Relaxed structures from a DFT study of Al on N's site in a stack of monoclinic HfO2(010) between TiN(001) electrodes with 3.7 more O per nm²

They can include metastable forms and reference structures, such as a clean host or a free molecule. Learned potentials proposed many of the starting structures, and made any amorphous part.

A periodic cell (AlHf56N59O120Ti60), relaxed in r2SCAN:
296
Lattice="10.59 0 0 3.6134 10.0883 0 -0.6001 1.0899 30.2853" pbc="T T T"
N 5.981 9.651 0.042
N 4.731 1.199 0.065
N 11.19 2.055 0.099
N 7.078 2.875 0.087
N 2.986 3.742 0.061
N 9.447 4.531 0.127
N 11.849 6.193 0.081
N 7.713 7.082 0.094
N 3.58 7.944 0.068
N 10.062 8.73 0.113
N 5.356 5.422 0.164
Ti 8.831 0.337 2.118
N 6.786 0.77 2.109
N 2.669 1.626 2.105
Ti 11.196 2.047 2.142
N 9.146 2.444 2.115
N 5.036 3.295 2.114
N 11.52 4.133 2.119
N 3.297 5.828 2.131
N 9.769 6.645 2.126
N 5.661 7.524 2.11
N 12.128 8.331 2.12
N 8.03 9.185 2.14
Ti 5.976 9.627 2.147
N 3.911 10.028 2.098
Ti 4.739 1.183 2.155
Ti 7.093 2.884 2.17
Ti 2.973 3.726 2.166
Ti 9.456 4.543 2.19
N 7.401 4.981 2.154
Ti 5.367 5.405 2.194
Ti 11.819 6.224 2.174
Ti 7.716 7.082 2.187
Ti 3.604 7.938 2.166
Ti 10.072 8.746 2.158
N 8.843 0.344 4.245
Ti 6.788 0.768 4.25
Ti 2.679 1.607 4.246
N 2.993 3.716 4.243
Ti 5.661 7.527 4.231
N 4.732 1.192 4.262
N 0.623 2.029 4.25
Ti 9.155 2.434 4.275
N 7.097 2.87 4.265
Ti 5.042 3.284 4.258
Ti 11.531 4.131 4.292
N 9.464 4.551 4.281
Ti 7.4 4.968 4.307
N 5.349 5.408 4.263
Ti 3.301 5.837 4.282
N 11.836 6.237 4.263
Ti 9.777 6.663 4.273
N 7.716 7.087 4.267
N 3.611 7.93 4.267
Ti 12.142 8.342 4.264
N 10.087 8.763 4.266
Ti 8.035 9.194 4.306
N 5.979 9.605 4.256
Ti 3.922 10.02 4.257
Ti 3.003 3.719 6.314
Ti 9.466 4.54 6.293
Ti 5.358 5.418 6.326
Ti 7.698 7.093 6.346
Ti 8.854 0.347 6.351
N 6.791 0.763 6.404
Ti 4.726 1.189 6.357
N 2.689 1.611 6.398
Ti 0.645 2.008 6.362
N 9.166 2.443 6.409
Ti 7.097 2.855 6.371
N 5.047 3.295 6.393
N 11.53 4.134 6.398
N 7.413 4.966 6.428
N 3.302 5.838 6.404
Ti 11.842 6.244 6.362
N 9.773 6.651 6.401
N 5.67 7.507 6.405
Ti 3.637 7.948 6.361
N 12.154 8.339 6.418
Ti 10.087 8.752 6.376
N 8.045 9.182 6.424
Ti 5.994 9.591 6.362
N 3.931 10.021 6.403
N 8.86 0.335 8.449
N 3.005 3.724 8.438
Ti 11.706 4.118 8.423
N 5.357 5.43 8.443
N 11.79 6.222 8.436
Ti 9.78 6.742 8.437
Ti 6.779 0.779 8.531
N 4.742 1.188 8.471
Ti 2.682 1.596 8.534
N 0.652 2.038 8.488
Ti 9.191 2.268 8.459
N 7.135 2.868 8.455
Ti 7.261 4.981 8.462
Ti 3.33 5.894 8.518
N 7.722 7.048 8.45
N 3.638 7.967 8.509
Ti 8.055 9.174 8.534
N 5.998 9.606 8.473
Ti 4.987 3.288 8.581
Ti 12.137 8.355 8.563
N 10.094 8.728 8.58
Ti 3.944 10.012 8.55
Ti 5.744 7.5 8.671
Al 9.59 4.405 10.214
O 4.938 3.41 10.414
O 3.208 6.244 10.445
O 2.521 1.547 10.538
O 9.47 2.556 10.537
O 11.454 4.233 10.499
O 7.719 4.53 10.458
O 9.577 6.289 10.463
O 5.761 7.542 10.529
O 7.089 0.921 10.555
O 11.983 8.528 10.632
O 8.293 9.145 10.618
O 3.697 10.059 10.612
Hf 4.047 8.044 11.35
Hf 10.011 8.217 11.274
Hf 0.835 2.333 11.405
Hf 6.388 2.676 11.426
Hf 12.397 10.466 11.654
Hf 7.092 10.35 11.851
Hf 2.491 5.282 12.011
Hf 7.883 5.787 12.049
O 5.054 1.474 12.432
O 5.514 9.165 12.746
O 10.218 1.474 12.768
O 3.98 6.592 12.799
O 9.382 6.925 12.808
O 10.867 9.272 12.847
O 1.087 3.927 12.944
O 6.466 4.196 12.88
O 7.637 1.72 13.016
O 8.995 4.403 12.98
O 2.879 9.074 12.959
O 2.262 1.56 13.098
O 3.691 4.107 13.09
O 12.005 6.558 13.104
O 8.133 9.272 13.241
O 6.664 6.687 13.266
Hf 5.118 5.434 14.016
Hf 10.468 5.463 14.007
Hf 4.334 10.397 14.009
Hf 9.623 10.512 14.017
Hf 7.823 3.255 14.43
Hf 12.245 8.223 14.443
Hf 2.48 3.139 14.486
Hf 6.935 8.241 14.544
O 6.112 2.162 15.084
O 0.829 2.041 15.201
O 5.244 7.133 15.235
O 10.598 7.142 15.193
O 1.283 4.565 15.519
O 6.6 4.586 15.542
O 9.25 4.552 15.504
O 3.083 9.566 15.493
O 5.744 9.623 15.543
O 11.056 9.632 15.488
O 3.942 4.546 15.56
O 8.445 9.635 15.618
O 8.735 2.099 15.845
O 3.495 2.054 15.859
O 2.6 7.118 15.856
O 7.928 7.141 15.891
Hf 5.171 3.172 16.607
Hf 10.456 3.152 16.592
Hf 4.293 8.2 16.636
Hf 9.63 8.218 16.621
Hf 2.56 5.423 17.044
Hf 12.311 10.49 17.033
Hf 7.863 5.432 17.058
Hf 7.043 10.474 17.063
O 10.402 1.445 17.725
O 5.131 1.462 17.74
O 9.564 6.494 17.746
O 4.241 6.5 17.769
O 1.139 4.045 18.058
O 9.079 4.038 18.147
O 6.437 4.052 18.072
O 2.931 9.094 18.148
O 5.594 9.09 18.072
O 10.898 9.106 18.053
O 3.788 4.033 18.153
O 8.248 9.083 18.178
O 2.48 1.457 18.502
O 7.778 1.462 18.491
O 6.921 6.502 18.491
O 12.217 6.497 18.494
Hf 5.217 5.428 19.203
Hf 10.513 5.428 19.199
Hf 4.378 10.478 19.195
Hf 9.681 10.48 19.206
Hf 2.519 3.171 19.637
Hf 7.82 3.173 19.643
Hf 6.978 8.213 19.641
Hf 12.273 8.205 19.642
O 0.797 2.109 20.312
O 6.098 2.118 20.31
O 5.267 7.142 20.332
O 10.553 7.153 20.316
O 1.301 4.554 20.745
O 3.951 4.562 20.668
O 6.602 4.561 20.746
O 9.251 4.56 20.673
O 3.122 9.594 20.664
O 5.755 9.599 20.731
O 8.407 9.608 20.666
O 11.058 9.605 20.732
O 3.441 2.116 21.09
O 8.772 2.106 21.076
O 2.624 7.138 21.083
O 7.922 7.147 21.079
Hf 5.166 3.181 21.791
Hf 10.47 3.169 21.796
Hf 4.328 8.203 21.788
Hf 9.626 8.216 21.794
Hf 2.574 5.417 22.237
Hf 7.875 5.454 22.237
Hf 7.023 10.472 22.209
Hf 12.341 10.483 22.221
O 5.119 1.46 22.878
O -0.146 1.468 22.956
O 4.275 6.493 22.959
O 9.577 6.518 22.956
O 1.161 4.021 23.284
O 3.795 4.016 23.304
O 6.449 4.065 23.282
O 9.114 4.073 23.326
O 2.955 9.093 23.302
O 5.592 9.065 23.259
O 8.24 9.09 23.261
O 10.92 9.082 23.258
O 7.796 1.501 23.606
O 1.596 6.518 23.61
O 2.474 1.411 23.698
O 6.921 6.516 23.658
Hf 9.713 10.492 24.317
Hf 5.246 5.425 24.378
Hf 10.565 5.428 24.383
Hf 4.382 10.407 24.391
Hf 2.593 3.095 24.834
Hf 7.874 3.197 24.808
Hf 12.314 8.21 24.826
Hf 7.05 8.251 24.835
O 6.16 2.112 25.426
O 5.436 7.024 25.639
O 10.701 7.155 25.63
O 8.527 9.557 25.72
O 0.988 1.85 25.82
O 3.977 4.465 25.782
O 3.185 9.362 25.821
O 1.338 4.371 25.888
O 9.361 4.571 25.861
O 5.753 9.544 25.874
O 11.135 9.765 25.87
O 2.719 6.823 26.007
O 8.162 7.114 26.05
O 8.912 2.109 26.128
O 6.693 4.473 26.081
O 3.571 2.034 26.334
Hf 9.743 8.416 26.843
Hf 5.214 3.093 26.939
Hf 4.215 7.996 26.854
Hf 10.518 3.186 27.195
Hf 8.13 5.583 27.34
Hf 2.554 5.237 27.399
Hf 5.844 10.889 27.463
Hf 8.127 0.994 27.61
O 10.107 1.25 28.231
O 6.396 1.959 28.19
O 1.776 2.695 28.249
O 11.203 5.068 28.225
O 8.756 3.762 28.287
O 4.203 4.301 28.31
O 5.052 9.038 28.343
O 11.173 9.261 28.303
O 7.508 10.322 28.341
O 6.559 6.029 28.393
O 3.108 6.941 28.373
O 9.137 7.241 28.365
Ti 10.991 5.253 30.133
Ti 7.509 10.265 30.146
N 8.215 1.412 30.214
Ti 2.037 2.687 30.249
Ti 8.564 3.622 30.241
Ti 4.416 4.347 30.248
Ti 6.694 6.087 30.192
Ti 3.242 11.105 30.216
Ti 6.202 1.9 30.271
Ti 2.75 6.965 30.267
Ti 9.122 7.658 30.254
Ti 5.088 8.674 30.252
Ti 11.488 9.325 30.26

A periodic cell (AlHf56N59O120Ti60), relaxed in r2SCAN:
296
Lattice="10.59 0 0 3.6134 10.0883 0 -0.6001 1.0899 30.2853" pbc="T T T"
Ti 6.795 0.817 0.015
Ti 3.338 5.883 0.002
N 4.711 1.199 0.102
N 11.175 2.059 0.129
N 7.063 2.879 0.118
N 2.971 3.738 0.092
N 11.833 6.198 0.101
N 7.693 7.086 0.122
N 3.564 7.948 0.093
N 10.05 8.735 0.144
N 5.965 9.645 0.089
N 9.433 4.535 0.155
N 5.342 5.426 0.186
N 6.765 0.776 2.147
N 2.649 1.625 2.14
N 5.017 3.296 2.146
N 5.641 7.526 2.15
N 3.893 10.032 2.133
Ti 8.814 0.344 2.16
Ti 4.717 1.188 2.191
Ti 11.178 2.05 2.179
N 9.126 2.449 2.151
Ti 7.071 2.89 2.203
Ti 2.957 3.726 2.198
N 11.502 4.137 2.154
Ti 9.439 4.548 2.219
N 7.383 4.983 2.188
Ti 5.344 5.408 2.223
N 3.28 5.831 2.156
Ti 11.804 6.226 2.204
N 9.75 6.648 2.155
Ti 7.699 7.084 2.216
Ti 3.585 7.943 2.193
N 12.111 8.335 2.152
Ti 10.055 8.746 2.192
N 8.012 9.186 2.184
Ti 5.956 9.624 2.182
N 8.821 0.353 4.288
Ti 6.766 0.773 4.294
N 4.709 1.194 4.304
Ti 2.656 1.614 4.297
N 0.598 2.037 4.295
Ti 9.13 2.448 4.318
N 7.074 2.873 4.312
Ti 5.021 3.287 4.291
N 2.968 3.72 4.283
Ti 11.505 4.135 4.326
N 9.442 4.555 4.315
Ti 7.382 4.97 4.348
N 5.33 5.407 4.294
Ti 3.278 5.839 4.305
N 11.815 6.241 4.295
Ti 9.756 6.661 4.303
N 7.698 7.086 4.308
Ti 5.642 7.525 4.301
N 3.589 7.935 4.296
Ti 12.123 8.346 4.312
N 10.066 8.762 4.309
N 5.957 9.61 4.295
Ti 3.898 10.03 4.287
Ti 8.016 9.19 4.354
Ti 8.829 0.37 6.394
Ti 4.706 1.191 6.408
N 2.66 1.621 6.438
Ti 0.608 2.031 6.412
Ti 7.069 2.857 6.428
N 5.019 3.291 6.439
Ti 2.969 3.717 6.357
Ti 9.441 4.541 6.354
Ti 5.333 5.397 6.358
N 3.277 5.842 6.429
Ti 11.816 6.238 6.389
N 9.757 6.655 6.434
Ti 7.689 7.08 6.404
N 5.65 7.508 6.441
Ti 3.608 7.963 6.395
N 12.135 8.348 6.446
Ti 10.075 8.765 6.42
Ti 5.97 9.616 6.402
N 3.907 10.036 6.441
N 6.766 0.768 6.456
N 9.132 2.457 6.465
N 11.501 4.141 6.45
N 7.387 4.964 6.464
N 8.022 9.18 6.465
N 8.842 0.363 8.485
N 4.715 1.171 8.538
Ti 9.133 2.302 8.549
N 2.949 3.746 8.482
Ti 11.636 4.132 8.521
Ti 7.233 4.985 8.514
N 5.324 5.412 8.457
Ti 3.299 5.871 8.538
N 11.778 6.226 8.46
Ti 9.794 6.74 8.485
Ti 5.66 7.518 8.546
Ti 8.017 9.153 8.537
N 5.974 9.608 8.519
Ti 6.744 0.756 8.601
Ti 2.664 1.603 8.558
N 0.601 2.071 8.576
N 7.098 2.882 8.589
Ti 4.957 3.297 8.65
N 7.7 7.027 8.557
N 3.626 7.982 8.566
Ti 12.169 8.364 8.556
Ti 3.933 10.055 8.587
N 10.091 8.715 8.668
O 3.199 6.208 10.438
O 9.638 6.349 10.428
O 2.541 1.598 10.545
O 4.919 3.414 10.467
O 11.273 4.22 10.543
O 7.018 0.749 10.609
O 9.274 2.56 10.62
O 7.596 4.824 10.558
O 5.748 7.466 10.565
O 3.741 10.164 10.636
O 12.189 8.518 10.66
O 8.184 8.841 10.737
Al 9.392 4.44 10.901
Hf 10.192 8.28 11.243
Hf 7.558 6.772 11.29
Hf 3.954 8.061 11.33
Hf 0.816 2.298 11.377
Hf 6.441 2.708 11.418
Hf 8.811 0.424 11.686
Hf 7.102 10.427 11.885
Hf 2.493 5.274 12.021
O 5.109 1.466 12.4
O 9.097 4.362 12.717
O 9.28 7.068 12.658
O 5.524 9.16 12.681
O 10.252 1.491 12.799
O 3.962 6.602 12.78
O 1.124 3.933 12.94
O 2.912 9.086 12.943
O 10.921 9.279 12.867
O 7.681 1.7 12.991
O 6.372 3.973 12.988
O 11.945 6.603 12.998
O 2.285 1.565 13.077
O 3.702 4.111 13.073
O 6.735 6.612 13.094
O 8.085 9.37 13.298
Hf 10.334 5.559 13.818
Hf 5.177 5.385 13.94
Hf 4.389 10.38 14.005
Hf 9.657 10.527 14.032
Hf 7.863 3.307 14.322
Hf 12.267 8.213 14.427
Hf 2.496 3.168 14.486
Hf 6.974 8.147 14.478
O 6.2 2.135 15.108
O 10.578 7.17 15.104
O 0.893 2.013 15.204
O 5.285 7.101 15.157
O 9.271 4.583 15.364
O 3.981 4.534 15.528
O 1.312 4.555 15.522
O 6.634 4.593 15.52
O 3.133 9.552 15.469
O 5.808 9.569 15.49
O 11.116 9.625 15.479
O 8.518 9.63 15.635
O 3.552 2.035 15.814
O 8.786 2.124 15.796
O 2.621 7.106 15.828
O 7.963 7.13 15.865
Hf 10.481 3.174 16.523
Hf 5.215 3.162 16.571
Hf 4.34 8.175 16.59
Hf 9.678 8.217 16.603
Hf 2.586 5.404 17.015
Hf 7.887 5.425 17.026
Hf 7.086 10.459 17.021
Hf 12.358 10.521 16.997
O 5.153 1.462 17.733
O 10.439 1.465 17.694
O 4.288 6.488 17.725
O 9.609 6.478 17.702
O 1.164 4.039 18.049
O 5.627 9.081 18.033
O 10.935 9.11 18.039
O 3.815 4.028 18.133
O 6.465 4.046 18.056
O 9.105 4.039 18.094
O 2.972 9.096 18.112
O 8.283 9.072 18.168
O 2.513 1.446 18.474
O 7.808 1.464 18.469
O 6.958 6.492 18.47
O 12.257 6.494 18.474
Hf 5.242 5.42 19.176
Hf 10.546 5.425 19.167
Hf 4.407 10.478 19.15
Hf 9.708 10.478 19.183
Hf 2.544 3.162 19.607
Hf 7.847 3.174 19.614
Hf 7.005 8.21 19.617
Hf 12.303 8.211 19.608
O 0.824 2.101 20.292
O 6.131 2.115 20.3
O 5.287 7.139 20.302
O 10.578 7.154 20.287
O 9.277 4.555 20.642
O 3.147 9.595 20.637
O 1.327 4.547 20.733
O 3.977 4.558 20.65
O 6.628 4.558 20.733
O 5.782 9.593 20.709
O 8.434 9.607 20.656
O 11.085 9.601 20.72
O 3.467 2.112 21.076
O 8.795 2.107 21.061
O 2.644 7.14 21.067
O 7.945 7.146 21.066
Hf 5.189 3.176 21.77
Hf 10.496 3.164 21.77
Hf 4.35 8.205 21.758
Hf 9.654 8.212 21.77
Hf 2.595 5.418 22.216
Hf 7.898 5.451 22.219
Hf 7.046 10.469 22.193
Hf 12.362 10.484 22.203
O -0.124 1.466 22.941
O 5.137 1.463 22.879
O 4.299 6.495 22.938
O 9.602 6.512 22.939
O 5.612 9.065 23.242
O 1.179 4.016 23.278
O 3.812 4.02 23.294
O 6.465 4.061 23.277
O 9.132 4.07 23.314
O 2.974 9.091 23.285
O 8.262 9.088 23.253
O 10.938 9.079 23.252
O 7.814 1.497 23.6
O 1.619 6.51 23.606
O 6.943 6.509 23.649
O 2.496 1.409 23.693
Hf 9.731 10.488 24.308
Hf 5.258 5.429 24.36
Hf 10.579 5.421 24.373
Hf 4.401 10.404 24.374
Hf 2.604 3.101 24.818
Hf 7.888 3.198 24.796
Hf 7.068 8.246 24.819
Hf 12.331 8.208 24.81
O 6.196 2.091 25.456
O 5.447 7.023 25.631
O 10.717 7.149 25.623
O 8.545 9.55 25.718
O 1.002 1.84 25.82
O 3.991 4.469 25.777
O 3.205 9.357 25.805
O 1.349 4.363 25.894
O 9.369 4.572 25.86
O 5.772 9.535 25.865
O 11.152 9.752 25.872
O 2.735 6.827 26.009
O 8.928 2.114 26.124
O 6.702 4.472 26.079
O 8.171 7.112 26.05
O 3.59 2.04 26.33
Hf 9.752 8.4 26.841
Hf 5.226 3.11 26.939
Hf 4.231 8.002 26.853
Hf 10.517 3.172 27.198
Hf 8.125 5.58 27.339
Hf 2.563 5.252 27.39
Hf 5.886 10.887 27.437
Hf 8.094 0.995 27.58
O 6.393 1.978 28.217
O 11.223 5.058 28.239
O 10.04 1.255 28.258
O 1.751 2.645 28.273
O 8.763 3.781 28.304
O 4.186 4.29 28.322
O 5.05 9.059 28.349
O 11.152 9.274 28.32
O 6.556 6.02 28.409
O 3.109 6.949 28.385
O 9.13 7.238 28.376
O 7.519 10.327 28.371
Ti 10.987 5.249 30.141
Ti 6.673 6.087 30.208
Ti 7.499 10.269 30.177
Ti 3.212 11.11 30.242
N 8.193 1.42 30.271
Ti 2.015 2.676 30.27
Ti 8.553 3.632 30.261
Ti 4.389 4.344 30.274
Ti 9.112 7.651 30.275
Ti 5.074 8.687 30.261
Ti 11.463 9.333 30.276

A periodic cell (AlHf56N59O120Ti60), relaxed in r2SCAN:
296
Lattice="10.59 0 0 3.6134 10.0883 0 -0.6001 1.0899 30.2853" pbc="T T T"
Ti 6.776 0.807 0.023
Ti 3.323 5.877 0.009
N 4.692 1.191 0.105
N 11.158 2.054 0.133
N 7.045 2.872 0.123
N 2.955 3.725 0.099
N 11.815 6.19 0.107
N 7.675 7.076 0.126
N 3.548 7.941 0.096
N 10.034 8.725 0.149
N 5.947 9.634 0.101
N 9.417 4.527 0.155
N 5.325 5.417 0.192
N 3.873 10.023 2.138
Ti 8.794 0.34 2.166
N 6.745 0.765 2.152
Ti 4.697 1.176 2.198
N 2.628 1.615 2.152
Ti 11.158 2.038 2.177
N 9.106 2.439 2.157
Ti 7.051 2.877 2.204
N 4.997 3.285 2.154
Ti 2.935 3.718 2.203
N 11.482 4.127 2.165
Ti 9.419 4.534 2.226
N 7.363 4.971 2.194
Ti 5.327 5.398 2.228
N 3.26 5.819 2.163
Ti 11.783 6.215 2.208
N 9.731 6.637 2.163
Ti 7.68 7.076 2.218
N 5.622 7.514 2.155
Ti 3.566 7.93 2.196
N 12.092 8.323 2.157
Ti 10.037 8.735 2.196
N 7.994 9.173 2.189
Ti 5.936 9.612 2.192
N 8.798 0.338 4.295
Ti 6.744 0.76 4.295
N 4.686 1.182 4.314
Ti 2.63 1.604 4.31
N 11.166 2.024 4.308
Ti 9.107 2.434 4.325
N 7.05 2.858 4.315
Ti 4.995 3.272 4.302
N 2.945 3.706 4.298
Ti 11.48 4.118 4.332
N 9.418 4.542 4.323
Ti 7.359 4.951 4.349
N 5.307 5.393 4.301
Ti 3.259 5.825 4.305
N 11.793 6.227 4.301
Ti 9.735 6.646 4.309
N 7.677 7.073 4.311
Ti 5.622 7.511 4.313
N 3.567 7.923 4.301
Ti 12.1 8.335 4.322
N 10.045 8.749 4.316
N 5.935 9.598 4.3
Ti 3.874 10.02 4.285
Ti 7.997 9.18 4.356
Ti 8.804 0.348 6.403
Ti 4.68 1.181 6.417
Ti 0.581 2.024 6.449
Ti 7.038 2.839 6.438
N 4.99 3.276 6.448
Ti 2.942 3.703 6.381
Ti 9.425 4.531 6.362
Ti 5.3 5.381 6.367
N 3.255 5.825 6.442
Ti 11.797 6.22 6.398
N 9.736 6.633 6.442
Ti 7.673 7.059 6.412
N 5.625 7.493 6.442
Ti 3.58 7.944 6.4
N 12.111 8.332 6.448
Ti 10.052 8.742 6.44
Ti 5.946 9.605 6.403
N 3.882 10.021 6.442
N 6.74 0.751 6.458
N 2.635 1.609 6.453
N 9.103 2.442 6.463
N 11.476 4.124 6.456
N 7.361 4.948 6.463
N 7.997 9.165 6.471
N 8.812 0.35 8.489
N 4.688 1.152 8.548
Ti 9.078 2.302 8.53
N 2.914 3.743 8.524
Ti 11.579 4.144 8.517
Ti 7.219 4.968 8.504
N 5.306 5.391 8.472
N 11.776 6.217 8.49
Ti 9.776 6.707 8.499
N 7.678 7.015 8.541
Ti 5.631 7.508 8.532
N 3.604 7.966 8.538
Ti 7.986 9.147 8.547
N 5.947 9.594 8.519
Ti 6.714 0.723 8.608
Ti 2.661 1.577 8.572
N 0.574 2.067 8.649
N 7.043 2.843 8.588
O 9.407 4.508 8.569
Ti 3.282 5.843 8.569
Ti 12.151 8.351 8.562
Ti 3.909 10.029 8.592
Ti 4.933 3.292 8.674
N 10.067 8.691 8.677
O 9.63 6.392 10.447
O 4.931 3.389 10.493
O 3.253 6.242 10.456
O 6.985 0.672 10.622
O 2.534 1.579 10.574
O 9.14 2.522 10.603
O 7.545 4.839 10.565
O 5.764 7.449 10.551
O 12.159 8.503 10.647
O 3.719 10.109 10.593
O 8.148 8.851 10.708
Al 9.342 4.443 10.792
Hf 0.74 2.32 11.147
Hf 10.171 8.368 11.201
Hf 7.56 6.789 11.29
Hf 6.504 2.717 11.401
Hf 4.018 8.071 11.367
Hf 12.438 10.491 11.684
Hf 7.139 10.464 11.919
Hf 2.608 5.26 12.032
O 5.176 1.472 12.401
O 1.31 3.757 12.576
O 10.345 1.484 12.692
O 9.16 4.365 12.665
O 9.299 7.111 12.655
O 5.538 9.148 12.655
O 4.027 6.615 12.812
O 2.928 9.089 12.939
O 10.955 9.269 12.868
O 7.734 1.694 12.993
O 6.429 3.979 12.976
O 3.795 4.119 13.127
O 11.998 6.513 13.053
O 6.782 6.628 13.112
O 2.497 1.433 13.289
O 8.153 9.341 13.272
Hf 10.271 5.686 13.773
Hf 5.242 5.394 13.973
Hf 4.423 10.412 13.979
Hf 9.691 10.536 14.026
Hf 7.899 3.318 14.306
Hf 12.298 8.225 14.427
Hf 2.55 3.137 14.464
Hf 6.999 8.188 14.486
O 0.872 2.054 15.138
O 6.211 2.153 15.099
O 10.583 7.219 15.099
O 5.325 7.117 15.176
O 9.291 4.619 15.332
O 1.349 4.552 15.448
O 6.673 4.604 15.518
O 3.158 9.57 15.453
O 5.821 9.586 15.506
O 11.143 9.647 15.482
O 4.028 4.558 15.556
O 8.524 9.661 15.627
O 8.802 2.152 15.792
O 2.64 7.124 15.829
O 3.542 2.086 15.877
O 7.989 7.155 15.858
Hf 10.508 3.211 16.485
Hf 5.246 3.174 16.581
Hf 4.361 8.196 16.587
Hf 9.693 8.254 16.61
Hf 2.611 5.408 16.986
Hf 7.912 5.45 17.021
Hf 7.1 10.476 17.031
Hf 12.388 10.549 16.988
O 5.183 1.469 17.733
O 10.481 1.487 17.661
O 4.3 6.505 17.725
O 9.633 6.503 17.691
O 1.188 4.06 18.013
O 5.644 9.098 18.04
O 10.957 9.131 18.04
O 3.838 4.045 18.144
O 6.488 4.067 18.057
O 9.129 4.062 18.081
O 2.991 9.122 18.107
O 8.302 9.087 18.167
O 2.539 1.456 18.492
O 7.84 1.482 18.471
O 6.976 6.511 18.465
O 12.28 6.506 18.464
Hf 4.42 10.501 19.143
Hf 5.254 5.439 19.172
Hf 10.57 5.442 19.152
Hf 9.732 10.495 19.188
Hf 2.563 3.182 19.604
Hf 7.868 3.197 19.607
Hf 7.017 8.227 19.616
Hf 12.321 8.222 19.597
O 0.829 2.125 20.279
O 6.15 2.133 20.296
O 5.302 7.155 20.303
O 10.592 7.168 20.277
O 9.294 4.571 20.633
O 3.162 9.611 20.632
O 1.343 4.564 20.723
O 3.994 4.576 20.655
O 6.644 4.574 20.732
O 5.794 9.611 20.711
O 8.449 9.623 20.654
O 11.101 9.612 20.72
O 3.477 2.131 21.078
O 8.805 2.126 21.063
O 2.656 7.155 21.065
O 7.958 7.161 21.065
Hf 5.204 3.19 21.767
Hf 10.507 3.178 21.763
Hf 4.361 8.22 21.753
Hf 9.668 8.222 21.765
Hf 2.607 5.433 22.212
Hf 7.909 5.464 22.215
Hf 7.058 10.483 22.191
Hf 12.374 10.498 22.198
O -0.11 1.478 22.934
O 5.15 1.475 22.876
O 4.307 6.508 22.936
O 9.614 6.523 22.936
O 5.621 9.075 23.241
O 1.189 4.027 23.274
O 3.822 4.032 23.296
O 6.475 4.07 23.276
O 9.141 4.081 23.313
O 2.981 9.104 23.282
O 8.271 9.099 23.25
O 10.946 9.09 23.252
O 7.824 1.505 23.603
O 1.627 6.518 23.606
O 6.951 6.517 23.647
O 2.507 1.417 23.696
Hf 9.737 10.496 24.307
Hf 5.264 5.438 24.357
Hf 10.586 5.428 24.372
Hf 4.407 10.412 24.37
Hf 2.609 3.113 24.814
Hf 7.894 3.208 24.794
Hf 12.333 8.217 24.806
Hf 7.073 8.254 24.815
O 6.201 2.098 25.459
O 5.448 7.031 25.629
O 10.719 7.156 25.621
O 8.547 9.557 25.716
O 1.003 1.845 25.819
O 3.993 4.481 25.778
O 3.209 9.362 25.8
O 1.349 4.366 25.894
O 9.371 4.578 25.862
O 5.775 9.539 25.863
O 11.152 9.757 25.875
O 2.733 6.835 26.01
O 8.927 2.119 26.125
O 6.704 4.481 26.077
O 8.169 7.118 26.053
O 3.593 2.05 26.332
Hf 9.75 8.402 26.841
Hf 5.23 3.122 26.939
Hf 4.228 8.005 26.851
Hf 10.512 3.168 27.199
Hf 8.125 5.585 27.343
Hf 2.559 5.258 27.389
Hf 5.897 10.893 27.428
Hf 8.083 1.002 27.579
O 6.38 1.981 28.22
O 11.217 5.053 28.242
O 10.021 1.254 28.264
O 1.737 2.631 28.28
O 8.751 3.777 28.305
O 4.172 4.287 28.326
O 11.141 9.278 28.323
O 6.549 6.013 28.41
O 3.1 6.951 28.389
O 9.125 7.24 28.378
O 5.043 9.062 28.352
O 7.514 10.32 28.377
Ti 10.972 5.238 30.142
Ti 6.656 6.078 30.211
Ti 7.481 10.261 30.184
Ti 3.195 11.099 30.249
N 8.175 1.411 30.278
Ti 2 2.667 30.275
Ti 8.536 3.628 30.261
Ti 4.369 4.332 30.278
Ti 9.097 7.641 30.281
Ti 5.058 8.681 30.251
Ti 11.443 9.327 30.274
